Relaxed structures: Pm-3m BaMoO3(111) on P63/mmc MoTe2(0001)

3 cells of BaMoO3(111) on 7 of MoTe2(0001), with [11-2] along [5-4-10]; the film is strained by −5.0% and −5.0% in the plane and +4.3% along its normal. The learned potential PET-MAD placed the film on the substrate, for up to three pairs of terminations. DFT then relaxed up to 6 Å on each side of the interface, with the rest of the substrate held and the rest of the film rigid, and the same atoms of each slab alone.

The interface (15 Ba, 43 Mo, 45 O and 56 Te atoms), relaxed in r2SCAN+rVV10:
159
Lattice="-1.7729 9.2123 0 -7.0916 -6.1415 0 0 0 51.2" pbc="T T F"
Te -7.097 -2.047 6.612
Te -3.551 -2.047 6.612
Te -5.324 1.024 6.612
Te -1.778 1.024 6.612
Te -7.097 4.094 6.612
Te -3.551 4.094 6.612
Te -1.778 7.165 6.612
Mo -7.099 -4.094 8.401
Mo -5.326 -1.023 8.401
Mo -1.78 -1.023 8.401
Mo -7.099 2.048 8.401
Mo -3.553 2.048 8.401
Mo -5.326 5.119 8.401
Mo -1.78 5.119 8.401
Te -7.098 -2.047 10.195
Te -3.552 -2.047 10.195
Te -5.325 1.023 10.195
Te -1.779 1.023 10.195
Te -7.098 4.094 10.195
Te -3.552 4.094 10.195
Te -1.779 7.165 10.195
Te -7.092 -4.094 13.673
Te -5.319 -1.024 13.673
Te -1.773 -1.024 13.673
Te -7.092 2.047 13.673
Te -3.546 2.047 13.673
Te -5.319 5.118 13.673
Te -1.773 5.118 13.673
Mo -7.092 -2.047 15.468
Mo -3.546 -2.047 15.468
Mo -5.319 1.024 15.468
Mo -1.773 1.024 15.468
Mo -7.092 4.094 15.468
Mo -3.546 4.094 15.468
Mo -1.773 7.165 15.468
Te -7.092 -4.094 17.264
Te -5.319 -1.024 17.264
Te -1.773 -1.024 17.264
Te -7.092 2.047 17.264
Te -3.546 2.047 17.264
Te -5.319 5.118 17.264
Te -1.773 5.118 17.264
Te -7.092 -2.047 20.793
Te -3.546 -2.047 20.793
Te -5.319 1.024 20.793
Te -1.773 1.024 20.793
Te -7.092 4.094 20.793
Te -3.546 4.094 20.793
Te -1.773 7.165 20.793
Mo -7.092 -4.094 22.588
Mo -5.319 -1.024 22.588
Mo -1.773 -1.024 22.588
Mo -7.092 2.047 22.588
Mo -3.546 2.047 22.588
Mo -5.319 5.118 22.588
Mo -1.773 5.118 22.588
Te -7.092 -2.047 24.383
Te -3.546 -2.047 24.383
Te -5.319 1.024 24.383
Te -1.773 1.024 24.383
Te -7.092 4.094 24.383
Te -3.546 4.094 24.383
Te -1.773 7.165 24.383
Te -6.996 -4.007 27.815
Te -7.211 2.104 27.808
Te -5.307 5.012 27.79
Te -1.788 5.136 27.864
Te -5.285 -0.981 27.957
Te -1.838 -0.993 27.969
Te -3.555 2.01 27.977
Mo -3.563 -2.328 29.676
Mo -7.14 -2.03 29.669
Mo -5.585 1.158 29.68
Mo -1.535 1.176 29.675
Mo -7.07 4.106 29.682
Mo -3.563 4.167 29.678
Mo -1.753 7.148 29.674
Te -5.25 -0.989 31.336
Te -1.855 -0.957 31.325
Te -3.577 1.983 31.317
Te -6.97 -3.986 31.574
Te -7.233 2.126 31.607
Te -5.319 4.98 31.612
Te -1.783 5.141 31.603
Mo -6.092 -2.064 33.641
Mo -2.324 8.06 33.64
Mo -4.133 3.188 33.651
Ba -3.574 -0.02 34.583
O -0.896 0.447 34.744
O -4.529 -2.557 34.782
O -6.216 -0.506 34.801
O -5.314 2.067 34.751
O -2.702 2.517 34.829
Ba -7.126 4.082 34.812
O -3.598 7.153 34.797
O -7.148 -3.11 34.904
O -7.989 1.513 34.932
O -4.469 4.627 34.905
Ba -1.8 5.1 35.015
Mo -6.462 1.02 35.95
Mo -1.239 1.966 35.944
Mo -4.8 6.182 35.948
O -6.832 -4.653 37.213
Ba -5.949 -2.069 37.216
O -3.293 -1.531 37.21
O -7.676 -0.012 37.237
O -5.021 0.501 37.203
O -2.396 0.98 37.211
O -6.791 2.547 37.225
Ba -4.159 3.068 37.219
O -1.516 3.535 37.234
O -5.955 5.126 37.221
O -3.296 5.639 37.23
Ba -2.381 8.164 37.219
Mo -3.57 -0.016 38.445
Mo -7.115 4.077 38.451
Mo -1.796 5.102 38.467
O -5.64 -3.6 39.641
O -7.413 -1.549 39.643
O -4.751 -1.042 39.64
O -2.094 -0.526 39.643
Ba -6.525 1.008 39.641
O -3.867 1.518 39.641
Ba -1.206 2.031 39.641
O -8.297 3.053 39.64
O -5.64 3.569 39.643
O -2.978 4.077 39.64
Ba -4.752 6.126 39.641
O -2.094 6.636 39.641
Mo -5.935 -2.063 40.83
Mo -4.162 3.055 40.83
Mo -2.389 8.173 40.83
O -7.117 -3.087 42.02
O -4.457 -2.575 42.023
O -6.23 -0.529 42.021
O -0.911 0.494 42.021
O -8.003 1.52 42.023
O -5.345 2.031 42.02
O -2.684 2.543 42.023
O -4.457 4.588 42.021
O -3.572 7.149 42.02
Ba -3.571 -0.015 42.101
Ba -7.117 4.079 42.101
Ba -1.798 5.103 42.101
Mo -6.527 1.01 43.382
Mo -1.208 2.033 43.382
Mo -4.754 6.127 43.382
O -6.838 -4.617 44.301
O -3.271 -1.569 44.308
O -7.695 -0.006 44.303
O -5.065 0.501 44.301
O -2.376 1.017 44.303
O -6.817 2.526 44.308
O -1.498 3.549 44.308
O -5.922 5.112 44.303
O -3.292 5.619 44.301
Ba -5.933 -2.061 44.658
Ba -4.16 3.057 44.658
Ba -2.387 8.175 44.658

The strained slab of Pm-3m BaMoO3(111) alone (15 Ba, 15 Mo and 45 O atoms), relaxed in r2SCAN+rVV10:
75
Lattice="-1.7729 9.2123 0 -7.0916 -6.1415 0 0 0 24" pbc="T T F"
Mo -5.965 -2.038 6.554
Mo -4.194 3.08 6.554
Mo -2.42 8.197 6.557
O -4.407 -2.579 7.33
O -6.281 -0.428 7.349
O -0.963 0.599 7.344
O -7.952 1.515 7.327
O -2.635 2.54 7.33
O -4.509 4.691 7.348
O -7.201 -3.099 7.378
O -5.428 2.018 7.377
O -3.656 7.136 7.376
Ba -3.607 0.01 7.7
Ba -7.153 4.104 7.7
Ba -1.834 5.127 7.7
Mo -6.561 1.033 8.687
Mo -1.243 2.058 8.686
Mo -4.789 6.151 8.687
O -6.84 -4.608 9.94
O -3.311 -1.522 9.949
O -7.75 -0.004 9.941
O -5.067 0.51 9.941
O -2.432 1.02 9.94
O -6.857 2.572 9.948
O -1.538 3.596 9.949
O -5.978 5.114 9.941
O -3.294 5.628 9.941
Ba -5.968 -2.044 10.021
Ba -4.194 3.074 10.021
Ba -2.422 8.192 10.021
Mo -3.598 0.001 11.199
Mo -7.144 4.095 11.199
Mo -1.825 5.119 11.199
O -5.667 -3.583 12.394
O -7.439 -1.532 12.397
O -4.778 -1.024 12.393
O -2.121 -0.508 12.397
Ba -6.552 1.025 12.394
O -3.894 1.535 12.394
Ba -1.233 2.049 12.394
O -8.323 3.07 12.393
O -5.666 3.586 12.397
O -3.005 4.094 12.393
Ba -4.779 6.143 12.394
O -2.121 6.653 12.394
Mo -5.961 -2.045 13.583
Mo -4.188 3.073 13.583
Mo -2.416 8.191 13.583
O -7.144 -3.07 14.774
O -4.484 -2.557 14.777
O -6.256 -0.512 14.775
O -0.937 0.512 14.775
O -8.03 1.537 14.777
O -5.371 2.048 14.774
O -2.711 2.561 14.777
O -4.483 4.606 14.775
O -3.598 7.166 14.774
Ba -3.598 0.002 14.854
Ba -7.144 4.097 14.854
Ba -1.825 5.12 14.854
Mo -6.554 1.027 16.135
Mo -1.235 2.051 16.135
Mo -4.781 6.145 16.135
O -6.864 -4.6 17.054
O -3.298 -1.551 17.061
O -7.721 0.011 17.057
O -5.091 0.518 17.054
O -2.402 1.035 17.057
O -6.843 2.543 17.061
O -1.525 3.567 17.061
O -5.948 5.129 17.057
O -3.318 5.636 17.054
Ba -5.96 -2.043 17.411
Ba -4.187 3.075 17.411
Ba -2.414 8.193 17.411

The interface (15 Ba, 43 Mo, 45 O and 56 Te atoms), relaxed in r2SCAN+rVV10:
159
Lattice="-1.7729 9.2123 0 -7.0916 -6.1415 0 0 0 53.76" pbc="T T F"
Te -7.097 -2.047 7.304
Te -3.551 -2.047 7.304
Te -5.324 1.024 7.304
Te -1.778 1.024 7.304
Te -7.097 4.094 7.304
Te -3.551 4.094 7.304
Te -1.778 7.165 7.304
Mo -7.099 -4.094 9.094
Mo -5.326 -1.023 9.094
Mo -1.78 -1.023 9.094
Mo -7.099 2.048 9.094
Mo -3.553 2.048 9.094
Mo -5.326 5.119 9.094
Mo -1.78 5.119 9.094
Te -7.098 -2.047 10.887
Te -3.552 -2.047 10.887
Te -5.325 1.023 10.887
Te -1.779 1.023 10.887
Te -7.098 4.094 10.887
Te -3.552 4.094 10.887
Te -1.779 7.165 10.887
Te -7.092 -4.094 14.365
Te -5.319 -1.024 14.365
Te -1.773 -1.024 14.365
Te -7.092 2.047 14.365
Te -3.546 2.047 14.365
Te -5.319 5.118 14.365
Te -1.773 5.118 14.365
Mo -7.092 -2.047 16.161
Mo -3.546 -2.047 16.161
Mo -5.319 1.024 16.161
Mo -1.773 1.024 16.161
Mo -7.092 4.094 16.161
Mo -3.546 4.094 16.161
Mo -1.773 7.165 16.161
Te -7.092 -4.094 17.956
Te -5.319 -1.024 17.956
Te -1.773 -1.024 17.956
Te -7.092 2.047 17.956
Te -3.546 2.047 17.956
Te -5.319 5.118 17.956
Te -1.773 5.118 17.956
Te -7.092 -2.047 21.485
Te -3.546 -2.047 21.485
Te -5.319 1.024 21.485
Te -1.773 1.024 21.485
Te -7.092 4.094 21.485
Te -3.546 4.094 21.485
Te -1.773 7.165 21.485
Mo -7.092 -4.094 23.28
Mo -5.319 -1.024 23.28
Mo -1.773 -1.024 23.28
Mo -7.092 2.047 23.28
Mo -3.546 2.047 23.28
Mo -5.319 5.118 23.28
Mo -1.773 5.118 23.28
Te -7.092 -2.047 25.076
Te -3.546 -2.047 25.076
Te -5.319 1.024 25.076
Te -1.773 1.024 25.076
Te -7.092 4.094 25.076
Te -3.546 4.094 25.076
Te -1.773 7.165 25.076
Te -7.103 -4.093 28.526
Te -5.327 -1.041 28.537
Te -1.781 -1.026 28.538
Te -3.54 2.051 28.549
Te -5.321 5.127 28.538
Te -1.778 5.118 28.541
Te -7.106 2.057 28.554
Mo -7.109 -2.07 30.34
Mo -3.545 -2.05 30.343
Mo -5.318 1.004 30.321
Mo -1.754 1.012 30.34
Mo -7.108 4.137 30.337
Mo -3.553 4.114 30.342
Mo -1.804 7.153 30.342
Te -5.34 -1.025 32.104
Te -1.778 -1.02 32.148
Te -3.554 2.036 32.083
Te -7.087 2.06 32.063
Te -5.328 5.122 32.137
Te -1.774 5.112 32.141
Te -7.103 -4.092 32.155
Ba -4.383 -2.221 35.382
Ba -2.613 2.929 35.417
Ba -7.985 1.879 35.469
O -7.06 -2.698 35.979
O -6.192 -0.171 35.986
O -3.507 0.343 35.977
O -0.884 0.849 35.992
O -5.291 2.419 35.984
O -7.041 4.442 35.979
O -4.413 4.943 35.991
O -1.727 5.461 36.01
O -3.535 7.531 36.007
Mo -7.345 -1.188 36.901
Mo -2.059 -0.156 36.905
Mo -5.586 3.932 36.893
Ba -6.769 -4.257 38.138
Ba -4.999 0.866 38.143
Ba -3.224 5.98 38.151
O -5.894 -1.692 38.285
O -3.226 -1.175 38.288
O -7.654 0.348 38.285
O -2.343 1.368 38.281
O -6.769 2.914 38.274
O -4.12 3.424 38.286
O -1.446 3.931 38.284
O -5.886 5.466 38.281
O -2.345 8.543 38.286
Mo -4.407 -2.209 39.457
Mo -7.952 1.887 39.456
Mo -2.633 2.91 39.457
Ba -7.361 -1.185 40.609
Ba -2.042 -0.161 40.609
Ba -5.588 3.933 40.606
O -5.586 -3.231 40.667
O -4.701 -0.676 40.668
O -6.475 1.376 40.668
O -3.812 1.888 40.667
O -1.157 2.397 40.669
O -8.246 3.42 40.666
O -2.927 4.443 40.668
O -4.703 6.492 40.67
O -2.039 7.006 40.668
Mo -6.767 -4.257 41.853
Mo -4.994 0.861 41.853
Mo -3.221 5.979 41.853
Ba -4.402 -2.21 43.023
Ba -7.948 1.884 43.023
Ba -2.629 2.908 43.023
O -7.06 -2.724 43.105
O -6.173 -0.16 43.104
O -3.518 0.35 43.103
O -0.854 0.864 43.104
O -5.287 2.394 43.105
O -7.064 4.445 43.103
O -4.4 4.958 43.104
O -1.746 5.468 43.103
O -3.514 7.512 43.105
Mo -7.357 -1.185 44.354
Mo -2.039 -0.161 44.354
Mo -5.584 3.933 44.354
Ba -6.763 -4.252 45.339
Ba -4.99 0.865 45.339
Ba -3.217 5.984 45.339
O -5.968 -1.661 45.7
O -3.144 -1.118 45.701
O -7.628 0.262 45.698
O -2.31 1.285 45.698
O -6.69 2.976 45.701
O -4.195 3.457 45.7
O -1.371 4 45.701
O -5.856 5.38 45.698
O -2.422 8.575 45.7
Mo -4.4 -2.204 46.472
Mo -7.946 1.89 46.472
Mo -2.627 2.914 46.472

The strained slab of Pm-3m BaMoO3(111) alone (15 Ba, 15 Mo and 45 O atoms), relaxed in r2SCAN+rVV10:
75
Lattice="-1.7729 9.2123 0 -7.0916 -6.1415 0 0 0 24" pbc="T T F"
Ba -4.415 -2.209 6.586
Ba -7.96 1.886 6.587
Ba -2.642 2.909 6.586
O -7.079 -2.699 6.923
O -6.205 -0.175 6.924
O -3.508 0.343 6.924
O -0.886 0.849 6.924
O -5.306 2.419 6.924
O -7.054 4.438 6.924
O -4.432 4.943 6.924
O -1.735 5.461 6.924
O -3.534 7.537 6.923
Mo -7.369 -1.185 7.867
Mo -2.05 -0.162 7.867
Mo -5.596 3.933 7.867
Ba -6.779 -4.256 9.105
Ba -5.006 0.862 9.105
Ba -3.233 5.98 9.105
O -5.895 -1.696 9.213
O -3.235 -1.185 9.212
O -7.667 0.352 9.212
O -2.348 1.375 9.212
O -6.781 2.909 9.211
O -4.122 3.422 9.213
O -1.462 3.933 9.212
O -5.894 5.47 9.212
O -2.349 8.54 9.213
Mo -4.415 -2.209 10.417
Mo -7.96 1.885 10.417
Mo -2.642 2.909 10.417
O -5.595 -3.232 11.621
Ba -7.369 -1.186 11.568
O -4.709 -0.675 11.621
Ba -2.05 -0.162 11.568
O -6.481 1.373 11.623
O -3.822 1.886 11.621
O -1.162 2.397 11.623
O -8.255 3.42 11.621
Ba -5.596 3.932 11.568
O -2.936 4.444 11.621
O -4.708 6.491 11.623
O -2.049 7.003 11.621
Mo -6.775 -4.257 12.809
Mo -5.002 0.86 12.809
Mo -3.229 5.978 12.809
Ba -4.41 -2.211 13.978
Ba -7.956 1.883 13.978
Ba -2.637 2.907 13.978
O -7.067 -2.725 14.06
O -6.18 -0.161 14.059
O -3.526 0.349 14.058
O -0.861 0.863 14.059
O -5.294 2.393 14.06
O -7.072 4.444 14.058
O -4.407 4.957 14.059
O -1.753 5.467 14.058
O -3.522 7.511 14.06
Mo -7.365 -1.186 15.309
Mo -2.046 -0.162 15.309
Mo -5.592 3.932 15.309
Ba -6.771 -4.253 16.294
Ba -4.998 0.865 16.294
Ba -3.225 5.983 16.294
O -5.975 -1.662 16.655
O -3.151 -1.119 16.656
O -7.636 0.261 16.653
O -2.317 1.285 16.653
O -6.697 2.975 16.656
O -4.202 3.456 16.655
O -1.379 3.999 16.656
O -5.863 5.379 16.653
O -2.43 8.574 16.655
Mo -4.407 -2.205 17.427
Mo -7.953 1.889 17.427
Mo -2.635 2.913 17.427
